Relaxed surfaces of Ba2MoO5 (P4mm)

Miller indices refer to the conventional cell with roughly a = 6.0 Å, c = 4.0 Å. A slab's termination, or an adsorbate's site, needn't be the most stable one. Unless it was free, the lattice is the bulk crystal's, which may come from another functional.

A (111) slab (8 Ba, 4 Mo and 20 O atoms), relaxed in r2SCAN with the first 13 atoms held:
32
Lattice="7.1802 0 0 2.1875 6.8389 0 0 0 27.2701" pbc="T T F"
O 6.948 2.151 12.074
O 4.166 5.962 12.074
Mo 0.723 0.528 12.273
Ba 4.297 0.516 12.295
Ba 1.8 3.935 12.295
O 1.978 1.444 13.355
O 9.1 6.643 13.584
O 6.948 5.072 13.687
O 4.761 0.555 14.968
O 1.978 4.365 14.968
Ba 6.793 2.338 15.188
Ba 4.297 5.758 15.188
Mo 7.903 5.77 15.167
O 2.05 1.497 7.935
O 4.521 3.301 8.672
Mo 3.063 2.236 9.189
Ba 6.708 2.087 9.382
Ba 4.031 5.754 9.382
O 4.318 0.928 9.65
O 2.2 3.83 9.65
O 2.104 1.536 10.697
O 9.221 6.732 10.721
O 9.133 6.667 16.325
O 6.912 5.046 16.432
O 4.771 3.483 16.52
O 6.96 2.779 17.781
O 4.767 5.782 17.781
Ba 4.714 0.723 17.989
Ba 2.125 4.27 17.989
Mo 5.677 4.145 18.12
O 7.018 5.124 19.003
O 4.53 3.307 19.209

A (100) slab (12 Ba, 6 Mo and 30 O atoms), relaxed in r2SCAN with the first 26 atoms held:
48
Lattice="5.9874 0 0 0 7.9263 0 0 0 33.7623" pbc="T T F"
O 1.325 0.463 12.219
O 4.662 0.463 12.219
O 1.325 4.426 12.219
O 4.662 4.426 12.219
Ba 0 2.142 13.887
Ba 0 6.105 13.887
O 1.325 0.463 15.556
O 4.662 0.463 15.556
O 1.325 4.426 15.556
O 4.662 4.426 15.556
Mo 0 0.19 16.881
Ba 2.994 2.142 16.881
O 0 2.358 16.881
Mo 0 4.153 16.881
Ba 2.994 6.105 16.881
O 0 6.322 16.881
O 1.325 0.463 18.207
O 4.662 0.463 18.207
O 1.325 4.426 18.207
O 4.662 4.426 18.207
Ba 0 2.142 19.875
Ba 0 6.105 19.875
O 1.325 0.463 21.543
O 4.662 0.463 21.543
O 1.325 4.426 21.543
O 4.662 4.426 21.543
Ba 0 6.299 8.292
O 1.344 0.213 9.554
O 4.643 0.213 9.554
O 1.328 4.592 9.595
O 4.66 4.592 9.595
Ba 2.994 2.107 10.549
O 0 2.358 10.808
Mo 0 0.206 10.928
Mo 0 4.161 10.9
Ba 2.994 6.172 11.042
O 0 6.335 11.046
Ba 2.994 2.209 22.72
O 0 2.372 22.716
Mo 0 4.17 22.834
Mo 0 0.198 22.862
O 0 6.321 22.955
Ba 2.994 6.07 23.214
O 1.328 0.629 24.168
O 4.66 0.629 24.168
O 1.344 4.176 24.209
O 4.643 4.176 24.209
Ba 0 2.336 25.471

A (101) slab (16 Ba, 8 Mo and 40 O atoms), relaxed in r2SCAN with the first 24 atoms held:
64
Lattice="7.1802 0 0 0 11.9748 0 0 0 29.019" pbc="T T F"
Mo 4.27 0 12.833
Mo 4.27 5.987 12.833
Ba 0.696 0 12.857
Ba 0.696 5.987 12.857
O 3.014 1.325 13.337
O 3.014 4.662 13.337
O 3.014 7.313 13.337
O 3.014 10.649 13.337
O 5.261 0 14.329
O 5.261 5.987 14.329
Ba 5.38 2.994 14.51
Ba 5.38 8.981 14.51
O 0.232 1.325 15.178
O 0.232 4.662 15.178
O 0.232 7.313 15.178
O 0.232 10.649 15.178
Mo 6.457 0 16.137
Mo 6.457 5.987 16.137
Ba 2.884 0 16.162
Ba 2.884 5.987 16.162
O 5.202 1.325 16.642
O 5.202 4.662 16.642
O 5.202 7.313 16.642
O 5.202 10.649 16.642
Ba 2.004 8.981 7.498
O 0.81 6.886 8.417
O 0.81 11.076 8.417
O 3.141 1.303 8.683
O 3.141 4.684 8.683
O 3.35 7.423 8.851
O 3.35 10.539 8.851
Mo 2.145 0.017 9.363
Mo 2.145 5.97 9.363
Ba 5.636 0.054 9.54
Ba 5.636 5.934 9.54
O 0.83 0.988 10.255
O 0.83 5 10.255
O 2.859 6.279 11.045
O 2.859 11.683 11.045
Ba 2.999 2.994 11.188
Ba 3.486 8.981 11.198
O 5.063 1.323 11.742
O 5.063 4.665 11.742
O 5.374 7.262 11.88
O 5.374 10.7 11.88
O 0.282 0.016 17.598
Ba 0.438 2.994 17.643
O 0.282 5.971 17.598
Ba 0.652 8.981 17.988
O 2.419 1.41 18.51
O 2.419 4.577 18.51
O 2.517 7.173 18.513
O 2.517 10.789 18.513
Ba 5.058 6.012 19.3
Ba 5.058 11.95 19.3
Mo 1.503 0.011 19.556
Mo 1.503 5.976 19.556
O 0.195 1.401 19.867
O 0.195 4.586 19.867
O 0.187 7.227 19.87
O 0.187 10.735 19.87
Ba 2.059 2.994 20.757
O 2.574 0.264 20.955
O 2.574 5.723 20.955

A (211) slab (20 Ba, 10 Mo and 50 O atoms), relaxed in r2SCAN with the first 32 atoms held:
80
Lattice="9.3491 0 0 -4.3091 13.6987 0 0 0 26.8936" pbc="T T F"
O 5.301 1.911 11.355
O 3.146 8.76 11.355
O -0.671 5.266 11.609
O -2.825 12.116 11.609
O 7.875 2.758 12.021
O 5.72 9.607 12.021
Ba 2.215 6.337 12.142
Ba 0.06 13.186 12.142
O 6.998 0.127 12.337
O 4.844 6.977 12.337
O 1.027 3.483 12.591
O -1.127 10.332 12.591
Mo -0.555 4.302 13.235
Mo -2.71 11.151 13.235
Ba 0.535 0.898 13.252
Ba -1.62 7.747 13.252
O 6.981 4.732 13.574
O 4.826 11.582 13.574
O 3.164 1.239 13.828
O 1.009 8.088 13.828
O 0.206 5.579 14.24
O -1.949 12.429 14.24
Ba 6.049 2.309 14.361
Ba 3.895 9.158 14.361
O -0.671 2.949 14.556
O -2.825 9.798 14.556
O 2.707 6.305 14.81
O 0.553 13.154 14.81
Mo 3.279 0.274 15.454
Ba 2.215 3.72 15.47
Mo 1.125 7.123 15.454
Ba 0.06 10.569 15.47
O 0.769 13.228 7.125
O 3.023 6.261 7.217
O 2.968 11.453 8.026
O 2.562 3.558 8.333
Mo 1.378 12.127 8.337
Ba 4.736 2.027 8.529
Ba 2.815 8.676 8.478
Mo 3.238 5.257 8.631
O 0.338 10.703 8.623
O 4.907 4.511 8.788
O 7.065 2.359 9.392
O 4.942 9.464 9.465
O 1.789 5.588 9.722
O 4.08 6.775 9.761
O 1.474 13.113 9.837
Ba 0.378 3.432 9.885
Ba -1.902 10.057 9.98
O 8.717 0.652 10.479
O 6.686 7.664 10.518
Mo 7.145 1.478 11.04
Ba 6.177 5.099 10.957
Mo 4.929 8.252 11
Ba 4.022 11.78 11.014
O 1.509 0.983 15.723
O -0.711 7.615 15.736
O 2.638 10.939 16.049
O 4.209 1.533 16.35
Ba 5.11 11.867 16.334
O 1.828 8.392 16.468
Ba 7.651 5.315 16.558
O 5.138 4.03 16.693
O 0.872 5.751 16.75
O -1.39 12.722 16.782
O 4.351 9.264 17.029
O 8.331 0.276 17.257
Ba 1.746 13.273 17.681
Mo 2.769 9.992 17.824
O 2.646 3.067 18.014
O 0.919 10.395 17.953
Ba 1.008 0.974 18.176
Mo 4.426 3.297 18.203
O 7.195 6.831 18.372
Ba 4.781 7.127 18.47
Ba 0.02 7.951 18.576
O 3.491 11.358 18.675
O 5.276 1.919 18.882
O 2.658 8.609 19.019
O 4.556 4.589 19.365
